Relaxed point defects in ZnSnIn2N4 (I-42m)

Each is one defect in a periodic cell, named by the atoms that it adds and removes. Nearby atoms may have rearranged, and its site needn't be the most stable one. Unless it was free, the lattice is the bulk crystal's, which may come from another functional.

In in place of one Zn atom (In17N32Sn8Zn7, charge +1), loosely relaxed in r2SCAN:
64
Lattice="-9.7498 0 0 0 -9.7498 0 -4.8749 -4.8749 9.7858" pbc="T T T"
Sn -2.473 -7.28 0.004
Sn -7.281 -2.472 0.007
N -1.221 -6.088 1.15
N -8.492 -8.49 1.196
N -3.664 -8.532 1.151
N -6.081 -6.078 1.159
N -8.536 -3.662 1.151
N -3.674 -3.671 1.159
N -1.262 -1.26 1.196
N -6.089 -1.217 1.151
In -7.282 -9.761 2.473
In -2.471 -9.74 2.473
In -9.762 -7.28 2.473
In -4.876 -7.306 2.453
In -7.307 -4.875 2.453
In -2.446 -4.875 2.454
In -9.74 -2.468 2.473
In -4.876 -2.444 2.454
N -8.529 -10.972 3.734
N -3.66 -10.981 3.747
N -10.972 -8.529 3.731
N -6.093 -8.52 3.744
N -8.52 -6.092 3.747
N -3.652 -6.101 3.747
N -10.981 -3.659 3.744
N -6.101 -3.651 3.744
Sn -9.751 -9.751 4.888
Sn -4.877 -9.751 4.89
Zn -7.312 -7.313 4.892
Zn -2.437 -7.314 4.889
Sn -9.751 -4.875 4.89
Sn -4.876 -4.875 4.891
Zn -7.314 -2.437 4.89
Zn -2.439 -2.439 4.891
N -10.976 -10.972 6.036
N -6.107 -10.964 6.037
N -8.53 -8.526 6.036
N -3.648 -8.534 6.037
N -10.967 -6.104 6.037
N -6.097 -6.094 6.05
N -3.657 -3.654 6.049
N -8.538 -3.644 6.036
In -9.753 -12.181 7.328
In -4.866 -12.156 7.308
In -12.182 -9.75 7.329
In -7.32 -9.748 7.327
In -9.751 -7.32 7.328
In -4.887 -7.345 7.308
In -12.157 -4.864 7.309
In -7.346 -4.884 7.307
N -10.963 -13.409 8.633
N -6.138 -13.364 8.587
N -13.411 -10.963 8.631
N -8.55 -10.951 8.622
N -10.953 -8.548 8.625
N -6.093 -8.538 8.633
N -13.365 -6.137 8.586
N -8.539 -6.09 8.631
Sn -12.156 -12.155 9.775
Zn -9.751 -9.751 9.784
Zn -4.876 -9.751 9.783
Sn -7.347 -7.345 9.775
Zn -9.751 -4.876 9.784
In -4.876 -4.876 9.782

In in place of one Sn atom (In17N32Sn7Zn8, charge -1), relaxed in r2SCAN:
64
Lattice="-9.7498 0 0 0 -9.7498 0 -4.8749 -4.8749 9.7858" pbc="T T T"
Zn -9.749 -9.75 0.01
N -3.668 -8.532 1.143
N -6.09 -6.087 1.146
N -1.217 -6.081 1.141
N -8.536 -3.664 1.142
N -3.661 -3.658 1.146
N -6.085 -1.213 1.14
N -8.532 -8.529 1.156
N -1.219 -1.217 1.156
In -4.873 -7.311 2.44
In -7.314 -4.872 2.439
In -2.437 -4.877 2.44
In -4.878 -2.435 2.439
In -7.319 -9.761 2.453
In -2.432 -9.737 2.452
In -9.762 -7.317 2.451
In -9.738 -2.429 2.453
N -8.481 -11.017 3.707
N -3.656 -10.976 3.735
N -11.021 -8.478 3.703
N -6.093 -8.523 3.732
N -8.524 -6.093 3.734
N -3.66 -6.09 3.733
N -10.977 -3.656 3.733
N -6.091 -3.658 3.731
Zn -12.187 -12.185 4.905
In -9.753 -9.749 4.887
Sn -4.875 -9.749 4.889
Zn -7.315 -7.312 4.906
Zn -2.435 -7.312 4.875
Sn -9.751 -4.874 4.889
Sn -4.877 -4.874 4.888
Zn -7.315 -2.435 4.875
N -6.094 -10.973 6.047
N -3.659 -8.523 6.047
N -10.976 -6.09 6.047
N -6.092 -6.087 6.047
N -8.526 -3.655 6.046
N -3.664 -3.659 6.047
N -11.021 -11.016 6.074
N -8.485 -8.48 6.072
In -9.763 -12.18 7.326
In -4.874 -12.186 7.339
In -12.182 -9.76 7.327
In -7.32 -9.736 7.325
In -9.739 -7.317 7.326
In -4.879 -7.312 7.338
In -12.187 -4.87 7.339
In -7.314 -4.875 7.339
N -10.965 -13.415 8.639
N -6.088 -13.411 8.635
N -13.418 -10.964 8.637
N -8.532 -10.966 8.623
N -10.967 -8.531 8.626
N -6.085 -8.534 8.638
N -13.412 -6.087 8.632
N -8.536 -6.081 8.637
Sn -12.189 -12.187 9.781
Sn -7.314 -12.185 9.783
Zn -9.748 -9.748 9.77
Zn -4.875 -9.748 9.781
Sn -12.187 -7.313 9.783
Sn -7.311 -7.309 9.781
Zn -9.75 -4.873 9.781
